Relaxed crystal structures

Gd2Pt8P (Amm2), relaxed in r2SCAN:
{"group": "Amm2", "cell": {"a": 4.262, "b": 17.259, "c": 5.387}, "sites": [["Gd", "4d", 0, 0.1252, 0], ["Pt", "2a", 0, 0, 0.4841], ["Pt", "2b", 0.5, 0, 0.8595], ["Pt", "4d", 0, 0.2007, 0.504], ["Pt", "4e", 0.5, 0.1094, 0.4922], ["Pt", "4e", 0.5, 0.2452, 0.7657], ["P", "2b", 0.5, 0, 0.265]]}

Pt5TlP (P4/mmm), relaxed in r2SCAN:
{"group": "P4/mmm", "cell": {"a": 3.971, "c": 7.152}, "sites": [["Tl", "1c", 0.5, 0.5, 0], ["Pt", "1a", 0, 0, 0], ["Pt", "4i", 0, 0.5, 0.3031], ["P", "1b", 0, 0, 0.5]]}

Pt3Tl2P (P6/mmm), relaxed in r2SCAN:
{"group": "P6/mmm", "cell": {"a": 6.297, "c": 7.251}, "sites": [["Pt", "6i", 0.5, 0, 0.3049], ["Tl", "2e", 0, 0, 0.2162], ["Tl", "2c", "1/3", "2/3", 0], ["P", "2d", "1/3", "2/3", 0.5]]}

Pt6Tl4P (P-6m2), relaxed in r2SCAN:
{"group": "P-6m2", "cell": {"a": 5.664, "c": 8.106}, "sites": [["Pt", "6n", 0.5057, 0.4943, 0.3066], ["Tl", "2g", 0, 0, 0.2608], ["Tl", "1c", "1/3", "2/3", 0], ["Tl", "1e", "2/3", "1/3", 0], ["P", "1d", "1/3", "2/3", 0.5]]}

Pt6Tl2P (I4/mmm), relaxed in r2SCAN:
{"group": "I4/mmm", "cell": {"a": 3.938, "c": 20.331}, "sites": [["P", "2a", 0, 0, 0], ["Pt", "8g", 0, 0.5, 0.0693], ["Pt", "4e", 0, 0, 0.1686], ["Tl", "4e", 0, 0, 0.3079]]}

Pt6Pb2P (I4/mmm), relaxed in r2SCAN:
{"group": "I4/mmm", "cell": {"a": 3.883, "c": 21.45}, "sites": [["P", "2a", 0, 0, 0], ["Pt", "8g", 0, 0.5, 0.0674], ["Pt", "4e", 0, 0, 0.1628], ["Pb", "4e", 0, 0, 0.3033]]}

Pt6Sn2P (I4/mmm), relaxed in r2SCAN:
{"group": "I4/mmm", "cell": {"a": 3.913, "c": 19.986}, "sites": [["P", "2a", 0, 0, 0], ["Pt", "8g", 0, 0.5, 0.0714], ["Pt", "4e", 0, 0, 0.1741], ["Sn", "4e", 0, 0, 0.3091]]}

Pt6Pb4P (P-6m2), relaxed in r2SCAN:
{"group": "P-6m2", "cell": {"a": 5.58, "c": 8.747}, "sites": [["Pt", "6n", 0.5064, 0.4936, 0.3237], ["Pb", "2g", 0, 0, 0.2094], ["Pb", "1c", "1/3", "2/3", 0], ["Pb", "1e", "2/3", "1/3", 0], ["P", "1d", "1/3", "2/3", 0.5]]}

Pt6Pb2P (I4/mmm), relaxed in PBE:
{"group": "I4/mmm", "cell": {"a": 3.92, "c": 21.589}, "sites": [["P", "2a", 0, 0, 0], ["Pt", "8g", 0, 0.5, 0.0672], ["Pt", "4e", 0, 0, 0.1621], ["Pb", "4e", 0, 0, 0.3036]]}

GdPt7Pb2 (I4/mmm), relaxed in r2SCAN:
{"group": "I4/mmm", "cell": {"a": 4.008, "c": 23.177}, "sites": [["Pt", "2a", 0, 0, 0], ["Gd", "2b", 0, 0, 0.5], ["Pt", "8g", 0, 0.5, 0.0908], ["Pt", "4e", 0, 0, 0.1729], ["Pb", "4e", 0, 0, 0.2971]]}

Pt6Sb2P (I4/mmm), relaxed in PBE:
{"group": "I4/mmm", "cell": {"a": 3.907, "c": 20.874}, "sites": [["P", "2a", 0, 0, 0], ["Pt", "8g", 0, 0.5, 0.0697], ["Pt", "4e", 0, 0, 0.17], ["Sb", "4e", 0, 0, 0.3042]]}

Pt6Bi2P (I4/mmm), relaxed in PBE:
{"group": "I4/mmm", "cell": {"a": 3.943, "c": 21.472}, "sites": [["P", "2a", 0, 0, 0], ["Pt", "8g", 0, 0.5, 0.0673], ["Pt", "4e", 0, 0, 0.1629], ["Bi", "4e", 0, 0, 0.3034]]}

Pt4PbP (P4/nmm), relaxed in r2SCAN:
{"group": "P4/nmm", "origin": 2, "cell": {"a": 3.904, "c": 13.685}, "sites": [["Pt", "2a", 0.75, 0.25, 0], ["P", "2c", 0.25, 0.25, 0.1149], ["Pt", "4f", 0.75, 0.25, 0.2139], ["Pt", "2c", 0.25, 0.25, 0.3648], ["Pb", "2c", 0.25, 0.25, 0.5828]]}

Pt6Bi2P (I4/mmm), relaxed in r2SCAN:
{"group": "I4/mmm", "cell": {"a": 3.908, "c": 21.343}, "sites": [["P", "2a", 0, 0, 0], ["Pt", "8g", 0, 0.5, 0.0673], ["Pt", "4e", 0, 0, 0.1634], ["Bi", "4e", 0, 0, 0.3033]]}

PtGeP (P213), relaxed in PBE:
{"group": "P2_13", "cell": {"a": 5.939}, "sites": [["Pt", "4a", 0.9843, 0.9843, 0.9843], ["P", "4a", 0.3851, 0.3851, 0.3851], ["Ge", "4a", 0.6157, 0.6157, 0.6157]]}

Pt4Ge3P (Pm), relaxed in PBE:
{"group": "Pm", "cell": {"a": 5.831, "b": 3.757, "c": 6.109, "beta": 89.54}, "sites": [["Pt", "1a", 0, 0, 0.192], ["Pt", "1b", 0.5056, 0.5, 0.6949], ["Pt", "1b", 0.015, 0.5, 0.7871], ["Pt", "1a", 0.4894, 0, 0.3158], ["P", "1a", 0.1834, 0, 0.5762], ["Ge", "1b", 0.3163, 0.5, 0.0849], ["Ge", "1b", 0.8083, 0.5, 0.4025], ["Ge", "1a", 0.695, 0, 0.907]]}
